Relaxed point defects in RbYSe2 (R-3m)

Each is one defect in a periodic cell, named by the atoms that it adds and removes. Nearby atoms may have rearranged, and its site needn't be the most stable one. Unless it was free, the lattice is the bulk crystal's, which may come from another functional.

Se in place of one Y atom (Rb12Se25Y11, charge -5), relaxed in r2SCAN:
48
Lattice="-8.4502 2.4394 -7.948 -2.1126 -8.5378 -7.948 -10.5628 1.2197 7.948" pbc="T T T"
Y -10.51 -3.585 -11.91
Se -6.411 -6.069 -10.362
Se -8.452 -2.434 -10.378
Se -10.589 -6.06 -10.309
Se -12.567 -2.368 -10.306
Rb -16.889 -4.877 -7.967
Rb -10.455 -1.06 -7.964
Rb -4.368 -4.918 -7.904
Rb -12.63 -4.816 -7.856
Rb -14.689 -1.117 -7.89
Rb -8.535 -4.867 -7.848
Rb -6.465 -1.611 -7.763
Se -7.67 -7.286 -5.903
Se -14.823 -3.585 -5.579
Se -10.539 -3.394 -5.595
Se -4.038 -7.324 -5.487
Se -19.008 -3.656 -5.536
Se -8.458 0.033 -5.455
Se -12.682 0.063 -5.467
Se -6.304 -3.654 -5.377
Y -14.789 -6.037 -4.057
Y -12.673 -2.469 -3.968
Y -16.931 -2.378 -3.975
Y -4.162 -2.397 -3.962
Y -10.594 1.244 -3.952
Y -15.006 1.61 -4.025
Y -6.315 -6.089 -3.923
Y -8.514 -2.51 -3.876
Y -6.376 1.24 -3.919
Se -14.851 -1.236 -2.536
Se -2.007 -1.161 -2.498
Se -12.889 -4.77 -2.358
Se -6.317 -1.166 -2.353
Se -12.655 2.49 -2.374
Se -8.258 -4.778 -2.279
Se -10.584 -1.172 -2.331
Se -16.856 1.897 -1.817
Rb -13.068 -0.088 -0.18
Rb -12.56 -7.264 -0.071
Rb -10.603 -3.688 -0.071
Rb -3.922 -0.132 -0.147
Rb -8.462 0.158 0.182
Se -11.282 1.202 1.992
Se -8.476 -2.503 2.332
Se -12.704 -2.43 2.397
Se -14.971 1.224 2.448
Se -8.405 1.09 3.368
Y -10.264 -0.805 3.904

Se in place of one Y atom (Rb12Se25Y11, charge -2, atomic moments summing to 0.6 μB), loosely relaxed in r2SCAN:
48
Lattice="-8.4502 2.4394 -7.948 -2.1126 -8.5378 -7.948 -10.5628 1.2197 7.948" pbc="T T T"
Y -10.534 -3.635 -11.928
Se -10.512 -6.073 -10.355
Se -6.316 -6.078 -10.38
Se -12.607 -2.419 -10.373
Se -8.42 -2.435 -10.379
Rb -16.851 -4.829 -7.984
Rb -12.592 -4.796 -7.951
Rb -8.479 -4.898 -7.858
Rb -4.322 -4.839 -7.883
Rb -6.349 -1.326 -7.883
Rb -14.67 -1.154 -7.925
Rb -10.497 -1.144 -7.95
Se -8.273 -7.39 -5.587
Se -10.535 -3.474 -5.589
Se -4.166 -7.298 -5.517
Se -14.74 -3.672 -5.544
Se -6.327 -3.654 -5.503
Se -18.973 -3.639 -5.55
Se -12.61 0.035 -5.508
Se -8.401 0.039 -5.517
Se -11.795 -6.811 -4.017
Y -16.87 -2.424 -4.004
Y -12.584 -2.444 -4.007
Y -4.214 -2.435 -3.978
Y -10.507 1.249 -3.97
Y -6.299 1.228 -3.98
Y -14.745 1.295 -4.009
Y -14.687 -6.099 -3.943
Y -6.409 -6.091 -3.94
Y -8.479 -2.508 -3.94
Se -14.798 -1.228 -2.503
Se -10.528 -1.171 -2.382
Se -6.285 -1.176 -2.425
Se -2.124 -1.23 -2.418
Se -12.615 2.44 -2.383
Se -8.273 -4.779 -2.316
Se -12.82 -4.682 -2.227
Se -16.801 2.214 -2.23
Rb -12.874 -0.119 -0.167
Rb -12.609 -7.282 -0.026
Rb -10.494 -3.645 -0.037
Rb -8.333 0.027 -0.003
Rb -4.124 0.015 -0.002
Se -10.88 1.031 1.972
Se -12.652 -2.438 2.42
Se -8.436 -2.395 2.402
Se -14.771 1.236 2.42
Y -10.51 -1.137 4.004

Se in place of one Y atom (Rb12Se25Y11, charge -4, atomic moments summing to 0.7 μB), relaxed in r2SCAN:
48
Lattice="-8.4502 2.4394 -7.948 -2.1126 -8.5378 -7.948 -10.5628 1.2197 7.948" pbc="T T T"
Y -10.533 -3.594 -11.927
Se -6.389 -6.056 -10.389
Se -8.455 -2.417 -10.409
Se -10.578 -6.058 -10.337
Se -12.598 -2.386 -10.341
Rb -16.912 -4.855 -7.992
Rb -10.482 -1.077 -7.973
Rb -4.337 -4.874 -7.929
Rb -12.65 -4.806 -7.898
Rb -8.502 -4.841 -7.899
Rb -6.428 -1.589 -7.741
Se -7.899 -7.327 -5.872
Se -19.013 -3.64 -5.553
Se -14.817 -3.587 -5.594
Se -10.534 -3.428 -5.608
Se -4.116 -7.304 -5.506
Se -8.449 0.042 -5.487
Se -12.675 0.06 -5.482
Se -6.312 -3.677 -5.41
Y -14.747 -6.03 -4.057
Y -12.649 -2.471 -3.988
Y -16.917 -2.383 -3.993
Y -4.183 -2.403 -3.964
Y -10.584 1.246 -3.968
Y -6.359 1.243 -3.951
Y -14.957 1.485 -3.997
Y -6.376 -6.099 -3.946
Y -8.507 -2.503 -3.904
Se -14.829 -1.203 -2.536
Se -2.035 -1.16 -2.495
Se -12.88 -4.757 -2.366
Se -10.567 -1.167 -2.358
Se -6.315 -1.152 -2.381
Se -12.675 2.472 -2.391
Se -8.257 -4.765 -2.294
Se -16.917 1.862 -1.848
Rb -12.604 -7.24 -0.067
Rb -10.587 -3.672 -0.087
Rb -12.966 -0.082 -0.146
Rb -3.968 -0.072 -0.123
Rb -6.235 -3.545 0.035
Rb -8.442 0.172 0.191
Se -11.089 1.191 2.047
Se -8.467 -2.464 2.334
Se -12.685 -2.416 2.402
Se -14.909 1.23 2.424
Y -10.354 -0.923 3.915
Se -8.389 1.079 3.902

Rb in place of one Se atom (Rb13Se23Y12, charge +1), relaxed in r2SCAN:
48
Lattice="-8.4502 2.4394 -7.948 -2.1126 -8.5378 -7.948 -10.5628 1.2197 7.948" pbc="T T T"
Y -10.579 -3.574 -12.204
Se -6.458 -6.121 -10.352
Se -12.589 -2.543 -10.384
Se -8.57 -2.517 -10.364
Rb -10.608 -5.501 -9.143
Rb -16.947 -4.892 -7.989
Rb -10.592 -1.199 -7.978
Rb -13.256 -4.687 -7.701
Rb -7.929 -4.693 -7.705
Se -8.433 -7.312 -5.58
Se -4.247 -7.321 -5.635
Se -19.002 -3.657 -5.591
Se -10.57 -3.683 -5.628
Se -12.716 -0.03 -5.585
Se -8.437 -0.045 -5.618
Se -14.912 -3.589 -5.396
Se -6.204 -3.609 -5.427
Y -10.553 1.181 -4.164
Y -6.343 1.187 -4.125
Y -10.559 -6.096 -4.028
Y -6.3 -6.119 -3.983
Y -12.675 -2.424 -3.97
Y -8.439 -2.442 -3.998
Y -14.774 1.216 -3.988
Y -14.818 -6.079 -3.945
Y -16.974 -2.433 -3.905
Y -4.181 -2.4 -3.926
Se -8.432 -4.89 -2.461
Se -10.524 -1.177 -2.479
Se -16.887 2.44 -2.458
Se -12.569 2.425 -2.467
Se -12.655 -4.868 -2.448
Se -14.78 -1.195 -2.412
Se -6.355 -1.179 -2.448
Se -2.083 -1.201 -2.416
Rb -10.535 -3.65 -0.055
Rb -14.732 -3.642 -0.057
Rb -12.653 0.019 -0.058
Rb -6.359 -3.646 -0.032
Rb -16.867 0.019 -0.036
Rb -4.246 -0.032 -0.038
Rb -8.456 -0.248 0.088
Se -12.641 -2.357 2.332
Se -14.732 1.221 2.381
Se -10.579 1.245 2.38
Se -8.457 -2.476 2.463
Y -10.554 -1.205 3.96
Rb -10.534 1.217 7.894

Rb in place of one Se atom (Rb13Se23Y12, charge +3), relaxed in r2SCAN:
48
Lattice="-8.4502 2.4394 -7.948 -2.1126 -8.5378 -7.948 -10.5628 1.2197 7.948" pbc="T T T"
Se -12.559 -4.932 -13.37
Y -10.544 -3.246 -12.25
Se -6.458 -6.169 -10.373
Se -12.562 -2.498 -10.397
Se -8.575 -2.506 -10.375
Rb -10.596 -6.091 -10.243
Rb -16.896 -4.853 -7.998
Rb -4.248 -4.904 -7.969
Rb -10.539 -1.197 -7.96
Rb -6.37 -1.23 -7.974
Rb -12.869 -4.751 -7.756
Rb -8.27 -4.775 -7.75
Se -12.908 -0.133 -5.684
Se -8.423 -7.331 -5.536
Se -14.872 -3.668 -5.468
Se -10.563 -3.627 -5.536
Se -6.273 -3.62 -5.477
Se -19.112 -3.712 -5.425
Se -8.445 0.132 -5.415
Y -10.936 1.007 -4.32
Y -5.978 1.034 -4.294
Y -10.528 -6.077 -3.988
Y -6.31 -6.098 -3.979
Y -12.743 -2.501 -3.95
Y -8.438 -2.414 -3.978
Y -14.875 1.196 -3.951
Y -14.711 -6.101 -3.94
Y -16.948 -2.464 -3.912
Y -4.2 -2.423 -3.921
Se -8.427 -4.865 -2.453
Se -10.543 -1.112 -2.49
Se -12.571 2.406 -2.49
Se -12.654 -4.877 -2.4
Se -14.82 -1.236 -2.398
Se -2.092 -1.207 -2.402
Se -6.332 -1.095 -2.446
Se -16.889 2.458 -2.4
Rb -6.421 -3.707 -0.088
Rb -12.608 0.044 -0.148
Rb -12.663 -7.31 -0.008
Rb -10.538 -3.671 -0.046
Rb -4.193 0.011 -0.012
Rb -8.436 -0.222 0.187
Se -12.655 -2.199 2.274
Se -14.577 1.123 2.277
Se -10.525 1.245 2.406
Se -8.5 -2.503 2.478
Y -10.526 -1.146 4.006

Rb in place of one Se atom (Rb13Se23Y12, charge +2, atomic moments summing to 0.5 μB), relaxed in r2SCAN:
48
Lattice="-8.4502 2.4394 -7.948 -2.1126 -8.5378 -7.948 -10.5628 1.2197 7.948" pbc="T T T"
Y -10.563 -3.364 -12.291
Se -12.56 -2.528 -10.396
Se -8.597 -2.508 -10.376
Se -6.496 -6.13 -10.348
Rb -10.609 -5.418 -9.456
Rb -16.931 -4.877 -7.973
Rb -10.585 -1.196 -7.972
Rb -13.153 -4.702 -7.661
Rb -8.028 -4.719 -7.67
Se -4.172 -7.345 -5.552
Se -10.572 -3.683 -5.606
Se -12.747 -0.064 -5.594
Se -8.441 -0.05 -5.597
Se -8.421 -7.322 -5.55
Se -19.054 -3.675 -5.529
Se -14.919 -3.613 -5.402
Se -6.21 -3.626 -5.431
Y -10.654 1.089 -4.195
Y -6.256 1.111 -4.166
Y -10.549 -6.094 -4.009
Y -6.289 -6.124 -3.975
Y -12.696 -2.462 -3.956
Y -8.438 -2.462 -3.993
Y -14.789 1.21 -3.968
Y -14.801 -6.083 -3.926
Y -16.977 -2.437 -3.902
Y -4.197 -2.39 -3.914
Se -8.422 -4.901 -2.454
Se -10.529 -1.189 -2.477
Se -12.534 2.422 -2.455
Se -12.663 -4.879 -2.428
Se -14.795 -1.215 -2.415
Se -6.354 -1.179 -2.439
Se -2.084 -1.204 -2.414
Se -16.872 2.442 -2.433
Rb -14.777 -3.664 -0.053
Rb -10.524 -3.66 -0.056
Rb -12.651 0.055 -0.094
Rb -6.369 -3.666 -0.032
Rb -16.884 -0.012 -0.036
Rb -4.216 -0.017 -0.015
Rb -8.451 -0.212 0.11
Se -12.649 -2.246 2.283
Se -14.717 1.196 2.371
Se -10.577 1.252 2.4
Se -8.462 -2.474 2.475
Y -10.525 -1.159 3.978
Rb -10.536 1.209 7.909

Rb in place of one Y atom (Rb13Se24Y11, charge -2), relaxed in r2SCAN:
48
Lattice="-8.4502 2.4394 -7.948 -2.1126 -8.5378 -7.948 -10.5628 1.2197 7.948" pbc="T T T"
Y -10.553 -3.667 -11.925
Se -6.382 -6.088 -10.378
Se -8.458 -2.487 -10.379
Se -12.616 -2.437 -10.363
Se -10.562 -6.102 -10.345
Rb -16.92 -4.88 -8.005
Rb -10.515 -1.104 -7.996
Rb -12.651 -4.881 -7.898
Rb -8.491 -4.904 -7.893
Rb -4.347 -4.861 -7.909
Rb -6.381 -1.338 -7.905
Rb -14.652 -1.144 -7.899
Se -8.182 -7.452 -5.645
Se -19.011 -3.662 -5.562
Se -14.803 -3.65 -5.575
Se -10.542 -3.36 -5.642
Se -4.173 -7.329 -5.521
Se -6.34 -3.668 -5.499
Se -12.643 0.012 -5.496
Se -8.437 0.049 -5.518
Y -14.781 -6.089 -4.009
Rb -10.559 -6.099 -3.977
Y -12.666 -2.455 -3.976
Y -16.909 -2.449 -3.996
Y -4.223 -2.437 -3.977
Y -14.788 1.235 -3.977
Y -10.558 1.225 -3.959
Y -6.337 1.225 -3.977
Y -6.346 -6.115 -3.945
Y -8.459 -2.442 -3.947
Se -14.819 -1.237 -2.462
Se -2.102 -1.216 -2.453
Se -10.558 -1.201 -2.38
Se -6.304 -1.173 -2.409
Se -12.655 2.429 -2.373
Se -12.943 -4.749 -2.313
Se -8.187 -4.729 -2.282
Se -16.917 2.136 -2.314
Rb -12.63 -7.295 -0.062
Rb -10.571 -3.68 -0.056
Rb -12.809 -0.08 -0.056
Rb -4.098 -0.021 -0.046
Rb -8.439 0.019 0.05
Se -10.822 1.067 2.278
Se -12.71 -2.489 2.404
Se -8.447 -2.46 2.377
Se -14.843 1.215 2.401
Y -10.551 -1.222 3.939

Y in place of one Se atom (Rb12Se23Y13, charge +1, atomic moments summing to 1.4 μB), relaxed in r2SCAN:
48
Lattice="-8.4502 2.4394 -7.948 -2.1126 -8.5378 -7.948 -10.5628 1.2197 7.948" pbc="T T T"
Y -10.642 -3.553 -12.589
Se -12.485 -2.638 -10.431
Se -8.603 -2.598 -10.397
Se -6.396 -6.097 -10.334
Y -10.51 -4.723 -9.86
Rb -16.903 -4.919 -7.97
Rb -14.757 -1.263 -7.941
Rb -6.348 -1.259 -7.933
Rb -10.559 -1.175 -7.885
Rb -8.115 -4.951 -7.647
Rb -13.012 -4.919 -7.639
Se -4.364 -7.346 -5.776
Se -18.976 -3.718 -5.602
Se -10.561 -3.7 -5.566
Se -8.458 -7.369 -5.479
Se -12.684 -0.016 -5.527
Se -8.427 -0.01 -5.523
Se -6.257 -3.658 -5.44
Se -14.841 -3.643 -5.43
Y -10.537 1.255 -4.067
Y -6.315 -6.158 -3.985
Y -8.449 -2.455 -3.963
Y -4.199 -2.406 -3.958
Y -14.776 1.188 -3.96
Y -6.334 1.173 -3.972
Y -14.814 -6.111 -3.908
Y -10.559 -6.123 -3.946
Y -16.931 -2.46 -3.949
Y -12.652 -2.428 -3.948
Se -12.664 -4.877 -2.403
Se -8.406 -4.909 -2.422
Se -6.347 -1.265 -2.416
Se -2.109 -1.262 -2.392
Se -14.801 -1.223 -2.412
Se -10.532 -1.172 -2.446
Se -16.899 2.385 -2.409
Se -12.581 2.445 -2.422
Rb -14.796 -3.612 -0.083
Rb -10.496 -3.622 -0.066
Rb -12.667 0.082 -0.07
Rb -18.999 3.603 -0.053
Rb -4.333 -0.074 -0.044
Rb -8.46 -0.019 0.034
Se -12.681 -2.224 2.261
Se -14.772 1.223 2.437
Se -8.458 -2.47 2.458
Se -10.578 1.195 2.489
Y -10.565 -1.235 3.981

Y in place of one Se atom (Rb12Se23Y13, charge +3, atomic moments summing to 1.2 μB), loosely relaxed in r2SCAN:
48
Lattice="-8.4502 2.4394 -7.948 -2.1126 -8.5378 -7.948 -10.5628 1.2197 7.948" pbc="T T T"
Y -10.131 -2.849 -12.009
Y -11.437 -5.574 -11.57
Se -12.464 -2.71 -10.513
Se -6.271 -6.105 -10.25
Se -8.245 -2.209 -10.214
Rb -14.878 -1.389 -8.033
Rb -16.851 -4.908 -7.949
Rb -8.441 -4.871 -7.942
Rb -10.523 -1.201 -7.912
Rb -8.423 2.361 -7.928
Rb -12.687 -4.782 -7.789
Se -4.294 -7.262 -5.802
Se -12.967 -0.286 -5.699
Se -8.455 -7.364 -5.574
Se -14.905 -3.742 -5.479
Se -10.532 -3.614 -5.505
Se -6.327 -3.597 -5.526
Se -8.523 0.251 -5.158
Se -19.272 -3.724 -5.147
Y -6.339 -6.102 -4.156
Y -11.041 0.466 -4.059
Y -14.858 1.182 -4.053
Y -10.498 -6.074 -3.99
Y -4.201 -2.412 -3.99
Y -14.754 -6.145 -3.892
Y -12.793 -2.688 -3.936
Y -8.427 -2.52 -3.893
Y -16.847 -2.435 -3.838
Y -6.121 1.1 -3.794
Se -12.324 2.438 -2.574
Se -8.371 -4.962 -2.452
Se -12.653 -4.996 -2.365
Se -6.292 -1.327 -2.364
Se -2.089 -1.28 -2.4
Se -14.737 -1.175 -2.406
Se -16.765 2.496 -2.396
Se -10.65 -1.526 -2.286
Rb -12.637 0.204 -0.078
Rb -14.71 -3.532 -0.009
Rb -8.485 -0.054 -0.016
Rb -4.257 -0.104 -0.005
Rb -10.554 -3.888 0.075
Rb -16.825 0.104 0.107
Se -12.576 -2.038 2.242
Se -8.501 -2.498 2.435
Se -10.511 1.322 2.412
Se -14.771 1.243 2.471
Y -10.41 -0.98 3.993

Y in place of one Se atom (Rb12Se23Y13, charge +5), loosely relaxed in r2SCAN:
48
Lattice="-8.4502 2.4394 -7.948 -2.1126 -8.5378 -7.948 -10.5628 1.2197 7.948" pbc="T T T"
Se -8.695 -5.025 -13.083
Y -10.183 -2.868 -12.397
Y -11.666 -5.274 -11.121
Se -12.342 -2.687 -10.484
Se -8.481 -2.345 -10.329
Se -6.354 -6.142 -10.229
Rb -14.913 -1.369 -8.008
Rb -16.955 -4.847 -7.872
Rb -10.502 -1.219 -7.925
Rb -6.349 -1.194 -7.896
Rb -8.35 -4.827 -7.799
Rb -12.783 -4.665 -7.594
Se -12.993 -0.285 -5.71
Se -4.077 -7.237 -5.575
Se -8.383 -7.403 -5.507
Se -10.513 -3.613 -5.465
Se -6.261 -3.61 -5.464
Se -14.939 -3.716 -5.407
Se -8.434 0.189 -5.197
Y -10.97 0.55 -4.3
Y -6.394 -6.039 -4.092
Y -14.978 1.076 -4.082
Y -10.505 -6.085 -3.961
Y -4.163 -2.35 -3.959
Y -14.732 -6.127 -3.868
Y -12.793 -2.636 -3.892
Y -8.413 -2.486 -3.879
Y -6.006 1.02 -3.943
Y -16.922 -2.478 -3.802
Se -12.057 2.45 -2.512
Se -8.363 -4.955 -2.421
Se -10.628 -1.328 -2.385
Se -14.796 -1.186 -2.386
Se -2.093 -1.246 -2.355
Se -16.769 2.45 -2.389
Se -12.642 -4.968 -2.343
Se -6.274 -1.266 -2.334
Rb -12.663 0.257 -0.162
Rb -10.535 -3.747 -0.055
Rb -14.747 -3.565 -0.022
Rb -4.171 -0.049 0.043
Rb -18.941 3.576 0.021
Rb -8.489 -0.126 0.099
Se -12.588 -1.909 2.166
Se -8.584 -2.546 2.444
Se -14.691 1.205 2.394
Se -10.503 1.316 2.44
Y -10.464 -1 4.048

Y in place of one Se atom (Rb12Se23Y13, charge -1, atomic moments summing to 1.5 μB), loosely relaxed in r2SCAN:
48
Lattice="-8.4502 2.4394 -7.948 -2.1126 -8.5378 -7.948 -10.5628 1.2197 7.948" pbc="T T T"
Se -12.523 -4.972 -13.336
Y -10.296 -3.386 -12.196
Y -11.854 -5.367 -10.4
Se -12.54 -2.513 -10.431
Se -8.391 -2.352 -10.375
Se -6.377 -6.106 -10.332
Rb -16.841 -4.923 -7.964
Rb -8.454 -4.86 -7.952
Rb -10.521 -1.309 -7.99
Rb -4.214 -4.937 -7.936
Rb -8.401 2.378 -7.925
Rb -12.855 -4.721 -7.53
Se -12.804 -0.181 -5.695
Se -8.421 -7.338 -5.562
Se -18.889 -3.665 -5.609
Se -8.363 -0.146 -5.637
Se -10.539 -3.689 -5.496
Se -6.295 -3.691 -5.542
Se -14.856 -3.658 -5.42
Y -10.637 0.852 -4.278
Y -10.52 -6.13 -3.965
Y -6.312 -6.121 -4.004
Y -8.394 -2.479 -3.989
Y -4.196 -2.439 -3.988
Y -14.743 1.206 -4.007
Y -14.835 -6.132 -3.907
Y -12.685 -2.517 -3.917
Y -16.892 -2.41 -3.937
Y -6.431 1.263 -3.939
Se -12.542 2.369 -2.508
Se -12.651 -4.931 -2.363
Se -8.392 -4.932 -2.431
Se -10.536 -1.285 -2.432
Se -14.746 -1.219 -2.378
Se -6.31 -1.22 -2.404
Se -2.086 -1.235 -2.383
Se -16.836 2.426 -2.386
Rb -6.41 -3.709 -0.056
Rb -12.594 0.101 -0.056
Rb -10.49 -3.658 -0.038
Rb -16.815 -0.041 -0.007
Rb -8.446 0.025 -0.018
Rb -4.181 -0.003 0.016
Se -12.627 -2.249 2.251
Se -8.43 -2.435 2.413
Se -14.825 1.256 2.437
Se -10.563 1.257 2.459
Y -10.498 -1.15 3.971

Y in place of one Se atom (Rb12Se23Y13, charge -3), loosely relaxed in r2SCAN:
48
Lattice="-8.4502 2.4394 -7.948 -2.1126 -8.5378 -7.948 -10.5628 1.2197 7.948" pbc="T T T"
Y -10.541 -3.878 -11.943
Se -12.676 -2.435 -10.398
Se -6.331 -6.093 -10.339
Se -8.441 -2.436 -10.339
Y -10.557 -6.088 -9.967
Rb -16.886 -4.897 -7.988
Rb -10.592 -1.278 -8
Rb -12.861 -4.756 -7.823
Rb -8.247 -4.757 -7.821
Se -4.301 -7.291 -5.708
Se -18.938 -3.619 -5.708
Se -8.462 -0.079 -5.702
Se -12.69 -0.009 -5.604
Se -8.458 -7.32 -5.545
Se -10.568 -3.665 -5.545
Se -14.826 -3.638 -5.503
Se -6.295 -3.636 -5.526
Y -10.464 1.279 -4.088
Y -14.849 -6.093 -3.979
Y -10.567 -6.102 -3.982
Y -6.263 -6.122 -3.999
Y -16.981 -2.485 -3.955
Y -12.651 -2.402 -3.979
Y -8.433 -2.365 -3.998
Y -4.218 -2.441 -3.978
Y -14.744 1.22 -3.979
Y -6.502 1.344 -4.004
Se -8.436 -4.87 -2.45
Se -6.33 -1.22 -2.453
Se -12.672 -4.872 -2.431
Se -14.771 -1.21 -2.418
Se -10.556 -1.202 -2.431
Se -2.116 -1.223 -2.41
Se -16.892 2.439 -2.43
Se -12.653 2.439 -2.431
Rb -4.291 0.006 -0.052
Rb -6.364 -3.671 -0.035
Rb -14.746 -3.625 -0.017
Rb -10.572 -3.641 -0.04
Rb -16.849 0.018 -0.018
Rb -12.631 0.023 -0.019
Rb -8.444 -0.221 0.121
Se -12.66 -2.457 2.388
Se -8.451 -2.482 2.443
Se -14.791 1.237 2.385
Se -10.568 1.218 2.421
Y -10.589 -1.278 3.969
Rb -10.565 1.218 7.93

Y in place of one Se atom (Rb12Se23Y13, charge +2, atomic moments summing to 0.5 μB), loosely relaxed in r2SCAN:
48
Lattice="-8.4502 2.4394 -7.948 -2.1126 -8.5378 -7.948 -10.5628 1.2197 7.948" pbc="T T T"
Y -10.094 -2.895 -11.957
Y -11.454 -5.561 -11.588
Se -12.5 -2.664 -10.514
Se -6.267 -6.116 -10.262
Se -8.199 -2.231 -10.169
Rb -14.867 -1.376 -8.033
Rb -16.864 -4.902 -7.948
Rb -8.439 -4.884 -7.947
Rb -10.521 -1.193 -7.903
Rb -8.442 2.376 -7.919
Rb -12.681 -4.798 -7.82
Se -4.337 -7.245 -5.823
Se -12.954 -0.244 -5.696
Se -8.475 -7.351 -5.576
Se -14.879 -3.743 -5.487
Se -10.538 -3.615 -5.514
Se -6.341 -3.595 -5.538
Se -19.208 -3.724 -5.191
Se -8.515 0.214 -5.195
Y -6.337 -6.1 -4.144
Y -10.509 -6.077 -3.986
Y -12.772 -2.647 -3.951
Y -4.193 -2.454 -3.992
Y -11.011 0.48 -3.992
Y -14.832 1.203 -4.044
Y -14.747 -6.146 -3.899
Y -8.425 -2.508 -3.901
Y -16.835 -2.445 -3.846
Y -6.136 1.102 -3.823
Se -12.42 2.447 -2.565
Se -12.659 -4.978 -2.374
Se -8.384 -4.955 -2.449
Se -6.292 -1.321 -2.378
Se -2.091 -1.282 -2.396
Se -14.723 -1.17 -2.409
Se -16.791 2.499 -2.402
Se -10.618 -1.549 -2.251
Rb -12.627 0.187 -0.063
Rb -14.721 -3.525 -0.012
Rb -8.471 -0.059 -0.015
Rb -4.273 -0.103 -0.009
Rb -10.561 -3.887 0.081
Rb -16.805 0.122 0.12
Se -12.606 -2.072 2.245
Se -8.502 -2.501 2.443
Se -10.511 1.308 2.41
Se -14.757 1.242 2.472
Y -10.436 -1.023 3.991

Y in place of one Se atom (Rb12Se23Y13, charge +4, atomic moments summing to 0.4 μB), loosely relaxed in r2SCAN:
48
Lattice="-8.4502 2.4394 -7.948 -2.1126 -8.5378 -7.948 -10.5628 1.2197 7.948" pbc="T T T"
Se -12.408 -5.019 -13.19
Y -10.192 -3.235 -12.286
Y -12.231 -5.123 -10.526
Se -12.535 -2.501 -10.386
Se -8.447 -2.408 -10.359
Se -6.377 -6.12 -10.31
Rb -10.483 -1.257 -7.954
Rb -16.853 -4.871 -7.939
Rb -8.444 -4.864 -7.919
Rb -12.77 -4.758 -7.425
Se -12.839 -0.184 -5.668
Se -8.424 -7.363 -5.547
Se -18.942 -3.689 -5.515
Se -6.255 -3.653 -5.525
Se -10.51 -3.648 -5.459
Se -8.359 -0.019 -5.511
Se -14.844 -3.669 -5.405
Y -10.735 0.703 -4.35
Y -6.52 -6.003 -4.1
Y -8.386 -2.454 -3.957
Y -4.177 -2.324 -3.982
Y -14.881 1.141 -4.021
Y -6.161 1.158 -4.038
Y -14.756 -6.113 -3.865
Y -10.552 -6.105 -3.941
Y -12.709 -2.551 -3.882
Y -16.862 -2.441 -3.888
Se -12.539 2.387 -2.459
Se -8.401 -4.902 -2.425
Se -2.092 -1.251 -2.372
Se -14.748 -1.201 -2.383
Se -10.531 -1.221 -2.428
Se -6.287 -1.194 -2.42
Se -16.807 2.439 -2.393
Se -12.639 -4.92 -2.344
Rb -14.761 -3.682 0
Rb -10.488 -3.655 -0.047
Rb -6.426 -3.705 -0.032
Rb -16.841 -0.007 -0.003
Rb -8.434 -0.022 0.025
Rb -4.17 -0.014 0.009
Rb -12.616 0.082 -0.045
Rb -18.933 3.611 -0.002
Se -12.611 -2.196 2.285
Se -8.479 -2.463 2.441
Se -14.713 1.243 2.407
Se -10.531 1.247 2.459
Y -10.476 -1.097 4.022

Y in place of one Rb atom (Rb11Se24Y13, charge +2), relaxed in r2SCAN:
48
Lattice="-8.4502 2.4394 -7.948 -2.1126 -8.5378 -7.948 -10.5628 1.2197 7.948" pbc="T T T"
Y -10.551 -3.666 -12.049
Se -10.566 -6.102 -10.514
Se -12.681 -2.513 -10.461
Se -6.42 -6.064 -10.428
Se -8.46 -2.529 -10.429
Rb -8.515 -4.917 -7.966
Rb -10.638 -1.388 -7.963
Rb -16.718 -4.897 -7.937
Rb -12.646 -4.933 -7.95
Rb -4.289 -4.771 -7.95
Rb -6.276 -1.329 -7.949
Se -4.074 -7.407 -5.886
Se -19.158 -3.746 -5.894
Se -8.452 0.17 -5.883
Se -6.354 -3.67 -5.536
Se -12.714 -0.023 -5.536
Se -8.533 -7.335 -5.444
Se -14.723 -3.694 -5.439
Se -10.619 -3.723 -5.444
Y -10.533 1.236 -4.117
Y -6.337 1.229 -4.1
Y -6.392 -6.094 -4.004
Y -8.472 -2.487 -4.006
Y -4.278 -2.47 -3.966
Y -16.853 -2.413 -3.988
Y -14.791 -6.11 -3.85
Y -12.657 -2.389 -3.948
Y -14.735 1.21 -3.947
Y -10.59 -6.115 -3.835
Se -10.511 -1.157 -2.508
Se -6.403 -1.19 -2.511
Se -12.594 2.452 -2.507
Se -8.412 -4.857 -2.416
Se -14.774 -1.212 -2.415
Se -12.674 -5.058 -2.061
Se -1.964 -1.135 -2.051
Se -17.053 2.527 -2.063
Rb -6.339 -3.661 -0.002
Rb -10.487 -3.494 0.011
Rb -12.613 0.035 0.015
Rb -4.407 0.016 -0.014
Rb -8.481 0.051 -0.002
Se -12.667 -2.352 2.479
Se -8.448 -2.367 2.51
Se -14.706 1.183 2.478
Se -10.561 1.22 2.565
Y -10.575 -1.217 4.097
Y -10.566 1.218 7.932
